Relaxed surfaces of LaIrO4 (P21/c)

Miller indices refer to the conventional cell with roughly a = 7.7 Å, b = 5.6 Å, c = 7.6 Å, beta = 101.0°. A slab's termination, or an adsorbate's site, needn't be the most stable one. Unless it was free, the lattice is the bulk crystal's, which may come from another functional.

A (100) slab (8 Ir, 8 La and 32 O atoms), relaxed in RPBE:
48
Lattice="5.6366 0 0 0 7.6832 0 0 0 29.168" pbc="T T F"
O 5.526 3.503 7.882
O 2.929 7.345 7.882
O 2.77 3.15 8.246
O 0.049 6.992 8.246
La 1.323 1.359 8.497
La 1.495 5.201 8.497
O 4.725 1.445 9.445
Ir 4.324 3.38 9.42
O 3.729 5.287 9.445
Ir 4.131 7.221 9.42
O 2.351 0.02 10.345
O 0.467 3.862 10.345
O 3.225 3.09 11.066
O 5.23 6.932 11.066
O 0.836 1.671 11.994
Ir 1.52 3.572 11.994
O 1.982 5.513 11.994
Ir 1.298 7.413 11.994
O 2.817 0.058 13.173
O 0.002 3.9 13.173
La 4.39 1.784 13.338
La 4.065 5.626 13.338
O 2.664 3.457 13.663
O 0.155 7.298 13.663
O 5.482 1.948 15.505
O 2.973 5.789 15.505
La 1.572 3.62 15.831
La 1.246 7.461 15.831
O 2.821 1.504 15.993
O 5.634 5.345 15.993
Ir 4.339 1.833 17.174
O 3.654 3.733 17.174
Ir 4.116 5.674 17.174
O 4.801 7.575 17.174
O 0.407 2.314 18.102
O 2.412 6.156 18.102
O 3.284 1.542 18.823
O 5.17 5.383 18.823
O 0.911 0.117 19.723
Ir 1.506 2.024 19.748
O 1.907 3.959 19.723
Ir 1.312 5.866 19.748
La 4.313 0.204 20.671
La 4.142 4.046 20.671
O 5.588 2.254 20.922
O 2.867 6.096 20.922
O 2.708 1.901 21.286
O 0.111 5.743 21.286

A (100) slab with H added as an adsorbate (1 H, 8 Ir, 8 La and 32 O atoms, net moment 1.1 μB), relaxed in RPBE with the first 34 atoms held:
49
Lattice="5.6366 0 0 0 7.6832 0 0 0 29.168" pbc="T T F"
O 5.526 3.503 6.632
O 2.929 7.345 6.632
O 2.77 3.15 6.996
O 0.049 6.992 6.996
La 1.323 1.359 7.247
La 1.495 5.201 7.247
O 4.725 1.445 8.195
Ir 4.324 3.38 8.17
O 3.729 5.287 8.195
Ir 4.131 7.221 8.17
O 2.351 0.02 9.095
O 0.467 3.862 9.095
O 3.225 3.09 9.816
O 5.23 6.932 9.816
O 0.836 1.671 10.744
Ir 1.52 3.572 10.744
O 1.982 5.513 10.744
Ir 1.298 7.413 10.744
O 2.817 0.058 11.923
O 0.002 3.9 11.923
La 4.39 1.784 12.088
La 4.065 5.626 12.088
O 2.664 3.457 12.413
O 0.155 7.298 12.413
O 5.482 1.948 14.255
O 2.973 5.789 14.255
La 1.572 3.62 14.581
La 1.246 7.461 14.581
O 2.821 1.504 14.743
O 5.634 5.345 14.743
Ir 4.339 1.833 15.924
O 3.654 3.733 15.924
Ir 4.116 5.674 15.924
O 4.801 7.575 15.924
O 0.421 2.347 16.829
O 2.472 6.08 16.931
O 3.293 1.619 17.628
O 5.162 5.414 17.61
O 0.974 0.035 18.379
Ir 1.449 1.953 18.476
Ir 1.356 5.786 18.555
O 1.856 3.868 18.669
La 4.337 7.666 19.154
La 4.233 3.936 19.288
O 5.527 2.056 19.711
O 2.91 5.96 19.756
O 0.115 5.689 20.053
O 2.65 1.703 20.183
H 2.01 1.599 20.909

A (100) slab with O added as an adsorbate (8 Ir, 8 La and 33 O atoms, net moment 1.5 μB), relaxed in RPBE with the first 34 atoms held:
49
Lattice="5.6366 0 0 0 7.6832 0 0 0 29.168" pbc="T T F"
O 5.526 3.503 6.632
O 2.929 7.345 6.632
O 2.77 3.15 6.996
O 0.049 6.992 6.996
La 1.323 1.359 7.247
La 1.495 5.201 7.247
O 4.725 1.445 8.195
Ir 4.324 3.38 8.17
O 3.729 5.287 8.195
Ir 4.131 7.221 8.17
O 2.351 0.02 9.095
O 0.467 3.862 9.095
O 3.225 3.09 9.816
O 5.23 6.932 9.816
O 0.836 1.671 10.744
Ir 1.52 3.572 10.744
O 1.982 5.513 10.744
Ir 1.298 7.413 10.744
O 2.817 0.058 11.923
O 0.002 3.9 11.923
La 4.39 1.784 12.088
La 4.065 5.626 12.088
O 2.664 3.457 12.413
O 0.155 7.298 12.413
O 5.482 1.948 14.255
O 2.973 5.789 14.255
La 1.572 3.62 14.581
La 1.246 7.461 14.581
O 2.821 1.504 14.743
O 5.634 5.345 14.743
Ir 4.339 1.833 15.924
O 3.654 3.733 15.924
Ir 4.116 5.674 15.924
O 4.801 7.575 15.924
O 2.322 6.255 16.696
O 0.44 2.273 16.808
O 3.249 1.501 17.555
O 5.197 5.387 17.577
O 2.045 3.997 18.252
Ir 1.519 2.087 18.448
Ir 1.338 5.894 18.362
O 0.871 0.155 18.624
O 2.956 6.262 19.326
O 5.575 2.48 19.528
La 4.294 0.425 19.578
La 4.037 4.203 19.687
O 2.668 2.093 20.069
O 0.592 5.372 20.179
O 5.184 6.121 20.85

A (100) slab with CO added as an adsorbate (1 C, 8 Ir, 8 La and 33 O atoms, net moment 2 μB), relaxed in RPBE with the first 34 atoms held:
50
Lattice="5.6366 0 0 0 7.6832 0 0 0 29.168" pbc="T T F"
O 5.526 3.503 6.632
O 2.929 7.345 6.632
O 2.77 3.15 6.996
O 0.049 6.992 6.996
La 1.323 1.359 7.247
La 1.495 5.201 7.247
O 4.725 1.445 8.195
Ir 4.324 3.38 8.17
O 3.729 5.287 8.195
Ir 4.131 7.221 8.17
O 2.351 0.02 9.095
O 0.467 3.862 9.095
O 3.225 3.09 9.816
O 5.23 6.932 9.816
O 0.836 1.671 10.744
Ir 1.52 3.572 10.744
O 1.982 5.513 10.744
Ir 1.298 7.413 10.744
O 2.817 0.058 11.923
O 0.002 3.9 11.923
La 4.39 1.784 12.088
La 4.065 5.626 12.088
O 2.664 3.457 12.413
O 0.155 7.298 12.413
O 5.482 1.948 14.255
O 2.973 5.789 14.255
La 1.572 3.62 14.581
La 1.246 7.461 14.581
O 2.821 1.504 14.743
O 5.634 5.345 14.743
Ir 4.339 1.833 15.924
O 3.654 3.733 15.924
Ir 4.116 5.674 15.924
O 4.801 7.575 15.924
O 0.407 2.444 16.85
O 2.556 6.024 16.977
O 3.203 1.529 17.557
O 5.214 5.413 17.666
O 0.708 0.004 17.782
Ir 1.402 1.674 18.433
Ir 1.427 6.055 18.541
La 4.275 7.648 19.107
O 5.436 1.93 19.581
O 2.099 3.289 19.568
La 4.685 4.136 19.639
O 2.935 5.837 19.684
O 0.268 6.058 20.116
O 2.351 1.23 20.314
C 2.548 2.51 20.583
O 3.194 2.978 21.532

A (100) slab with CO added as an adsorbate (1 C, 8 Ir, 8 La and 33 O atoms, net moment 4.1 μB), relaxed in RPBE with the first 34 atoms held:
50
Lattice="5.6366 0 0 0 7.6832 0 0 0 29.168" pbc="T T F"
O 5.526 3.503 6.632
O 2.929 7.345 6.632
O 2.77 3.15 6.996
O 0.049 6.992 6.996
La 1.323 1.359 7.247
La 1.495 5.201 7.247
O 4.725 1.445 8.195
Ir 4.324 3.38 8.17
O 3.729 5.287 8.195
Ir 4.131 7.221 8.17
O 2.351 0.02 9.095
O 0.467 3.862 9.095
O 3.225 3.09 9.816
O 5.23 6.932 9.816
O 0.836 1.671 10.744
Ir 1.52 3.572 10.744
O 1.982 5.513 10.744
Ir 1.298 7.413 10.744
O 2.817 0.058 11.923
O 0.002 3.9 11.923
La 4.39 1.784 12.088
La 4.065 5.626 12.088
O 2.664 3.457 12.413
O 0.155 7.298 12.413
O 5.482 1.948 14.255
O 2.973 5.789 14.255
La 1.572 3.62 14.581
La 1.246 7.461 14.581
O 2.821 1.504 14.743
O 5.634 5.345 14.743
Ir 4.339 1.833 15.924
O 3.654 3.733 15.924
Ir 4.116 5.674 15.924
O 4.801 7.575 15.924
O 2.315 6.067 16.746
O 0.297 2.326 17.003
O 3.338 1.577 17.664
O 5.078 5.546 17.735
Ir 1.396 5.762 18.453
Ir 1.463 1.888 18.58
O 1.853 3.836 18.555
O 0.921 7.675 18.558
La 4.193 3.632 18.936
La 4.276 0.079 19.386
O 5.52 2.027 19.808
O 2.701 1.678 20.06
O 2.806 5.803 20.071
O 0.599 5.616 20.382
C 1.774 5.685 21.034
O 1.983 5.668 22.219

A (100) slab with N added as an adsorbate (8 Ir, 8 La, 1 N and 32 O atoms, net moment 5.2 μB), relaxed in RPBE with the first 34 atoms held:
49
Lattice="5.6366 0 0 0 7.6832 0 0 0 29.168" pbc="T T F"
O 5.526 3.503 6.632
O 2.929 7.345 6.632
O 2.77 3.15 6.996
O 0.049 6.992 6.996
La 1.323 1.359 7.247
La 1.495 5.201 7.247
O 4.725 1.445 8.195
Ir 4.324 3.38 8.17
O 3.729 5.287 8.195
Ir 4.131 7.221 8.17
O 2.351 0.02 9.095
O 0.467 3.862 9.095
O 3.225 3.09 9.816
O 5.23 6.932 9.816
O 0.836 1.671 10.744
Ir 1.52 3.572 10.744
O 1.982 5.513 10.744
Ir 1.298 7.413 10.744
O 2.817 0.058 11.923
O 0.002 3.9 11.923
La 4.39 1.784 12.088
La 4.065 5.626 12.088
O 2.664 3.457 12.413
O 0.155 7.298 12.413
O 5.482 1.948 14.255
O 2.973 5.789 14.255
La 1.572 3.62 14.581
La 1.246 7.461 14.581
O 2.821 1.504 14.743
O 5.634 5.345 14.743
Ir 4.339 1.833 15.924
O 3.654 3.733 15.924
Ir 4.116 5.674 15.924
O 4.801 7.575 15.924
O 0.439 2.337 16.807
O 2.386 6.166 16.807
O 3.269 1.526 17.553
O 5.171 5.348 17.55
O 0.863 0.161 18.4
Ir 1.512 2.075 18.448
Ir 1.295 5.896 18.444
O 1.973 4.001 18.473
La 4.344 0.292 19.454
O 5.568 2.385 19.561
O 2.866 6.212 19.57
La 4.06 4.123 19.738
O 2.668 1.923 20.022
O 0.15 5.81 20.009
N 3.834 4.186 22.525

A (100) slab with N added as an adsorbate (8 Ir, 8 La, 1 N and 32 O atoms, net moment 5.3 μB), relaxed in RPBE with the first 34 atoms held:
49
Lattice="5.6366 0 0 0 7.6832 0 0 0 29.168" pbc="T T F"
O 5.526 3.503 6.632
O 2.929 7.345 6.632
O 2.77 3.15 6.996
O 0.049 6.992 6.996
La 1.323 1.359 7.247
La 1.495 5.201 7.247
O 4.725 1.445 8.195
Ir 4.324 3.38 8.17
O 3.729 5.287 8.195
Ir 4.131 7.221 8.17
O 2.351 0.02 9.095
O 0.467 3.862 9.095
O 3.225 3.09 9.816
O 5.23 6.932 9.816
O 0.836 1.671 10.744
Ir 1.52 3.572 10.744
O 1.982 5.513 10.744
Ir 1.298 7.413 10.744
O 2.817 0.058 11.923
O 0.002 3.9 11.923
La 4.39 1.784 12.088
La 4.065 5.626 12.088
O 2.664 3.457 12.413
O 0.155 7.298 12.413
O 5.482 1.948 14.255
O 2.973 5.789 14.255
La 1.572 3.62 14.581
La 1.246 7.461 14.581
O 2.821 1.504 14.743
O 5.634 5.345 14.743
Ir 4.339 1.833 15.924
O 3.654 3.733 15.924
Ir 4.116 5.674 15.924
O 4.801 7.575 15.924
O 2.414 6.173 17.028
O 0.227 2.034 17.093
O 3.209 1.546 17.583
O 5.195 5.575 17.694
O 1.834 3.793 18.141
Ir 1.385 1.902 18.611
Ir 1.412 5.697 18.631
La 4.105 3.715 18.791
O 0.956 7.669 18.994
La 4.201 0.017 19.051
O 3.172 5.745 19.694
O 5.459 2.128 19.788
O 2.61 1.916 20.009
N 0.751 5.288 20.283
O 0.917 5.041 21.42

A (012) slab (32 Ir, 32 La and 128 O atoms), relaxed in r2SCAN:
192
Lattice="13.5633 0 0 -1.7713 15.0958 0 0 0 28.4629" pbc="T T F"
O 11.517 4.642 8.139
O 10.631 12.19 8.14
O 0.432 6.095 8.583
O -0.454 13.642 8.583
O 6.936 2.802 8.702
O 7.475 5.607 8.69
O 6.051 10.35 8.702
O 6.589 13.155 8.69
O 11.577 0.528 8.946
O 4.644 0.674 8.87
O 10.692 8.076 8.946
O 3.758 8.222 8.87
O 2.238 2.156 8.976
O 1.353 9.704 8.976
Ir 6.215 4.349 9.334
Ir 12.94 4.572 9.284
La 9.717 5.892 9.314
Ir 5.329 11.897 9.335
Ir 12.054 12.12 9.284
La 8.831 13.44 9.314
La 2.721 5.786 9.448
La 1.835 13.334 9.448
La 0.469 0.576 9.558
O 4.428 3.535 9.604
La -0.416 8.124 9.558
O 3.543 11.083 9.604
La 6.981 0.543 9.758
O 12.465 2.799 9.819
La 6.096 8.091 9.758
O 11.579 10.347 9.819
O 5.13 5.934 9.875
O 4.245 13.482 9.875
Ir 3.678 1.792 10.059
Ir 2.793 9.34 10.059
Ir 10.898 1.745 10.228
Ir 10.012 9.293 10.228
O 9.358 0.518 10.3
O 12.068 5.98 10.27
O 8.472 8.066 10.3
O 11.182 13.528 10.27
O 0.931 4.381 10.472
O 0.045 11.929 10.472
O 2.735 0.109 10.563
O 1.849 7.657 10.564
O 9.74 3.327 10.662
O 8.854 10.875 10.662
O 6.95 4.255 11.092
O 6.064 11.803 11.092
O 5.364 1.553 11.226
O 4.478 9.101 11.226
O 9.473 5.689 11.622
O 8.587 13.237 11.623
O 2.703 2.494 11.707
O 2.942 5.286 11.748
O 1.818 10.042 11.707
O 2.056 12.834 11.747
O 0.15 0.57 11.857
O -0.736 8.118 11.856
O 11.121 1.771 12.149
O 10.235 9.319 12.149
Ir 8.619 3.963 12.168
O 6.221 7.386 12.153
Ir 7.733 11.511 12.168
O 5.335 14.934 12.153
Ir 1.6 4 12.277
Ir 0.714 11.548 12.277
La 5.158 5.274 12.478
La 4.273 12.822 12.478
La 11.835 5.202 12.557
La 10.949 12.75 12.557
O 7.837 2.272 12.683
O 6.951 9.819 12.683
La 9.399 0.003 12.79
O -0.095 3.133 12.829
La 8.514 7.55 12.79
O -0.98 10.681 12.829
La 2.463 0.171 12.952
Ir 6.131 1.342 13.039
O 0.585 5.557 13.048
La 1.577 7.719 12.952
Ir 5.246 8.89 13.039
O -0.301 13.105 13.048
Ir 12.694 1.382 13.263
Ir 11.808 8.93 13.263
O 4.758 0.023 13.445
O 7.53 5.075 13.379
O 3.872 7.57 13.445
O 6.644 12.622 13.379
O 10.007 3.88 13.542
O 9.121 11.428 13.542
O 10.948 7.171 13.616
O 10.063 14.718 13.616
O 5.093 2.852 13.661
O 4.207 10.4 13.661
O 2.425 3.818 14.072
O 1.539 11.366 14.072
O 0.701 1.017 14.391
O -0.185 8.565 14.391
O 11.596 1.984 14.802
O 4.855 5.213 14.847
O 10.71 9.532 14.802
O 3.969 12.761 14.847
O 6.682 0.955 14.921
O 5.796 8.503 14.921
O 11.93 4.813 15.018
O 11.045 12.361 15.018
O 8.273 7.309 15.084
O 7.387 14.857 15.084
Ir 3.995 3.454 15.2
Ir 3.109 11.001 15.2
Ir 10.557 3.494 15.424
O 1.655 6.827 15.415
Ir 9.672 11.042 15.424
O 0.769 14.375 15.415
La 0.662 4.665 15.511
La -0.223 12.212 15.511
O 3.22 1.703 15.634
O 2.335 9.25 15.633
La 7.289 4.833 15.672
La 6.403 12.381 15.672
O 8.852 2.564 15.78
O 7.966 10.112 15.78
La 3.968 7.182 15.906
La 3.082 14.73 15.906
La 10.645 7.109 15.985
La 9.759 14.657 15.985
Ir 1.525 0.836 16.186
Ir 0.64 8.383 16.186
Ir 8.07 0.873 16.295
O 5.568 3.065 16.314
O 9.583 4.997 16.31
Ir 7.184 8.421 16.295
O 4.682 10.612 16.314
O 8.697 12.545 16.31
O 2.976 4.266 16.606
O 2.09 11.814 16.606
O -0.702 7.097 16.715
O -1.588 14.645 16.715
O 0.422 2.341 16.756
O 6.33 6.694 16.84
O -0.463 9.889 16.756
O 5.445 14.242 16.84
O 11.325 3.282 17.237
O 10.439 10.83 17.236
O 9.739 0.581 17.371
O 8.853 8.129 17.37
O 6.949 1.509 17.801
O 6.063 9.057 17.801
O 0.39 4.727 17.899
O -0.495 12.275 17.899
O 2.194 0.455 17.991
O 1.309 8.002 17.991
Ir 5.791 3.091 18.235
O 7.331 4.318 18.163
O 3.735 6.403 18.193
Ir 4.905 10.639 18.235
O 6.445 11.866 18.163
O 2.85 13.951 18.193
Ir 13.01 3.043 18.404
Ir 12.125 10.591 18.404
O 4.224 2.036 18.643
O 10.673 6.45 18.588
O 3.338 9.584 18.643
O 9.787 13.998 18.588
La 9.707 4.292 18.705
La 8.822 11.84 18.705
O 12.26 1.3 18.859
La 2.656 4.259 18.905
O 11.375 8.848 18.859
La 1.77 11.807 18.905
La -0.481 6.598 19.015
La -1.367 14.146 19.014
Ir 10.473 0.487 19.128
La 6.086 6.491 19.149
Ir 9.588 8.035 19.128
La 5.201 14.039 19.149
Ir 3.748 0.264 19.178
Ir 2.863 7.812 19.179
O 0.887 2.679 19.487
O 5.111 4.308 19.517
O 0.001 10.227 19.487
O 4.226 11.856 19.517
O 12.045 4.162 19.593
O 11.159 11.71 19.593
O 9.752 2.034 19.761
O 8.328 6.776 19.773
O 8.867 9.581 19.761
O 7.443 14.324 19.773
O 1.808 6.289 19.88
O 0.922 13.837 19.88
O 5.172 0.194 20.324
O 4.286 7.742 20.323

A (110) slab (24 Ir, 24 La and 96 O atoms), relaxed in r2SCAN:
144
Lattice="7.652 0 0 -3.1397 18.6165 0 0 0 29.1609" pbc="T T F"
O -0.785 6.494 8.024
O -2.355 15.802 8.024
O 5.084 8.635 8.188
O 3.514 17.944 8.188
O 3.346 6.515 8.306
O 1.776 15.824 8.306
O 1.2 8.018 8.561
Ir -0.801 8.215 8.587
O -0.37 17.326 8.561
Ir -2.371 17.523 8.587
Ir 3.107 8.396 8.673
Ir 1.537 17.705 8.673
O 4.415 0.873 8.8
O 2.846 10.181 8.8
La 1.34 5.493 9.092
La -0.23 14.801 9.092
O 1.367 3.249 9.233
O -0.203 12.558 9.233
O 5.041 3.623 9.682
O 3.471 12.932 9.682
La 5.094 5.831 9.853
La 3.524 15.139 9.853
O -0.656 9.291 10.055
O -2.226 18.599 10.055
La 3.227 2.364 10.424
La 7.041 2.612 10.387
O 3.867 8.097 10.448
La 1.657 11.672 10.424
La 5.472 11.921 10.387
O 2.297 17.405 10.448
O -0.323 5.006 10.735
O -1.893 14.314 10.735
O 2.901 5.359 10.912
O 1.331 14.667 10.912
O 3.172 0.082 11.639
O 5.37 1.434 11.591
O 1.602 9.39 11.639
O 3.8 10.742 11.591
O 1.1 1.776 11.896
O -0.47 11.084 11.896
Ir -0.316 9.131 11.972
Ir -1.886 18.439 11.972
O -0.048 7.234 12.087
Ir 3.496 8.964 12.118
O -1.618 16.542 12.087
Ir 1.926 18.272 12.118
O 5.197 5.711 12.281
O 3.627 15.02 12.281
O 5.446 8.771 12.488
O 3.876 18.079 12.488
O 3.403 3.379 12.683
Ir -0.504 5.485 12.652
O 1.833 12.688 12.683
Ir -2.074 14.793 12.652
Ir 3.276 5.345 12.777
Ir 1.706 14.654 12.777
O 6.846 3.612 12.974
O 3.064 7.254 13.033
O 5.276 12.92 12.974
O 1.494 16.562 13.033
O 1.368 5.054 13.171
O -0.202 14.363 13.171
O -0.087 9.29 13.863
O -1.657 18.599 13.863
O 4.954 0.277 13.982
O 3.384 9.585 13.982
La 1.286 2.748 14.062
La -0.284 12.056 14.062
La 5.109 2.65 14.236
La 3.539 11.958 14.235
O -0.822 6.055 14.511
O -2.391 15.363 14.511
O 3.764 5.029 14.65
O 2.194 14.337 14.65
La 5.486 8.433 14.925
La 3.916 17.742 14.926
La 1.657 8.336 15.099
La 0.087 17.644 15.099
O 7.21 1.498 15.179
O 5.64 10.807 15.179
O 3.03 1.793 15.298
O 1.46 11.101 15.298
O 1.575 6.029 15.99
O 0.005 15.337 15.99
O -0.121 3.83 16.128
O -1.691 13.138 16.128
O 3.748 7.472 16.187
O 2.178 16.78 16.187
Ir -0.334 5.738 16.384
Ir -1.903 15.046 16.384
Ir 3.447 5.599 16.509
O -0.461 7.704 16.478
Ir 1.877 14.907 16.509
O -2.03 17.012 16.478
O 5.148 2.312 16.673
O 3.578 11.621 16.673
O 5.398 5.372 16.88
O 3.828 14.68 16.88
Ir 7.098 2.12 17.043
Ir 5.529 11.428 17.043
O 2.99 3.85 17.074
O 1.421 13.158 17.074
Ir 3.259 1.953 17.189
Ir 1.689 11.261 17.188
O 3.412 -0.001 17.265
O 1.842 9.307 17.265
O 1.34 1.693 17.522
O -0.229 11.002 17.522
O 6.794 0.341 17.57
O 5.224 9.65 17.57
O 0.042 5.724 18.249
O -1.528 15.033 18.249
O 3.266 6.078 18.426
O 1.696 15.386 18.426
O 6.727 2.987 18.713
La -0.284 8.72 18.737
O 5.157 12.295 18.713
La -1.854 18.028 18.737
La 3.553 8.471 18.774
La 1.983 17.779 18.773
O 3.598 1.793 19.106
O 2.029 11.101 19.106
La 5.5 5.253 19.308
La 3.93 14.561 19.308
O 5.554 7.46 19.479
O 3.984 16.768 19.479
O 1.576 7.834 19.928
O 0.006 17.142 19.928
La 1.602 5.59 20.069
La 0.033 14.899 20.069
O 0.097 0.902 20.361
O -1.473 10.21 20.361
Ir -0.164 2.687 20.487
Ir -1.734 11.995 20.487
Ir 3.744 2.868 20.574
O 1.742 3.066 20.6
Ir 2.174 12.177 20.574
O 0.172 12.374 20.6
O -0.403 4.568 20.855
O -1.973 13.877 20.855
O 5.51 2.448 20.973
O 3.941 11.756 20.973
O 3.728 4.59 21.137
O 2.158 13.898 21.137

A (10-2) slab (16 Ir, 16 La and 64 O atoms), relaxed in r2SCAN:
96
Lattice="5.5993 0 0 0 15.5411 0 0 0 29.7416" pbc="T T F"
O 3.399 4.903 7.327
O 4.998 12.673 7.327
O 0.073 0.008 8.087
O 2.725 7.779 8.087
O 5.112 7.675 8.235
O 3.285 15.445 8.234
Ir 3.835 6.263 8.264
Ir 4.563 14.033 8.264
La 4.372 2.029 8.883
La 4.025 9.799 8.883
O 1.024 3.139 9.18
O 1.774 10.909 9.18
O 4.892 5.542 9.676
O 3.505 13.312 9.675
La 1.226 7.077 9.888
La 1.573 14.848 9.887
O 2.708 1.256 10.383
O 0.09 9.026 10.384
O 5.585 1.372 10.743
O 2.813 9.143 10.744
O 3.291 3.59 10.767
O 5.107 11.36 10.767
Ir 1.482 2.704 10.913
Ir 1.315 10.474 10.914
O 2.749 6.202 11.442
O 0.049 13.972 11.442
Ir 4.293 5.079 11.534
Ir 4.105 12.849 11.534
O 0.346 4.07 11.773
O 2.453 11.841 11.773
O 5.377 6.675 12.041
O 3.021 14.445 12.04
La 4.052 1.058 12.547
La 4.345 8.828 12.548
O 1.82 2.052 12.777
O 0.979 9.823 12.777
O 3.594 4.57 13.311
O 4.804 12.339 13.311
La 1.468 5.848 13.56
La 1.33 13.618 13.56
O 0.081 0.057 14.006
O 2.717 7.827 14.007
O 5.141 2.553 14.427
O 3.257 10.324 14.427
O 2.72 0.329 14.534
O 0.079 8.099 14.535
Ir 1.237 1.556 14.609
Ir 1.562 9.327 14.609
Ir 4.036 3.993 15.133
Ir 4.361 11.763 15.133
O 5.519 5.22 15.208
O 2.878 12.991 15.207
O 2.341 2.995 15.314
O 0.457 10.766 15.315
O 2.881 5.492 15.735
O 5.517 13.263 15.734
La 4.13 7.471 16.181
La 4.268 15.242 16.181
O 0.795 0.979 16.43
O 2.004 8.751 16.431
O 4.62 3.497 16.965
O 3.778 11.267 16.964
La 1.253 4.491 17.194
La 1.545 12.262 17.194
O 0.221 6.645 17.701
O 2.577 14.415 17.701
O 3.145 1.478 17.968
O 5.252 9.249 17.969
Ir 1.493 0.47 18.207
Ir 1.305 8.241 18.208
O 2.848 7.118 18.3
O 5.549 14.888 18.299
Ir 4.282 2.845 18.828
Ir 4.115 10.616 18.828
O 0.491 1.959 18.975
O 2.785 4.176 18.998
O 2.307 9.73 18.975
O 0.013 11.947 18.998
O 5.508 4.293 19.359
O 2.89 12.064 19.358
La 4.373 6.242 19.854
La 4.025 14.013 19.854
O 2.092 0.007 20.066
O 0.706 7.778 20.067
O 3.823 2.41 20.562
O 4.574 10.181 20.562
La 1.573 3.52 20.858
La 1.226 11.29 20.858
O 0.486 5.645 21.507
Ir 1.763 7.057 21.478
O 2.312 13.415 21.507
Ir 1.035 14.827 21.478
O 2.873 5.54 21.655
O 5.525 13.311 21.655
O 0.599 0.646 22.415
O 2.199 8.417 22.415
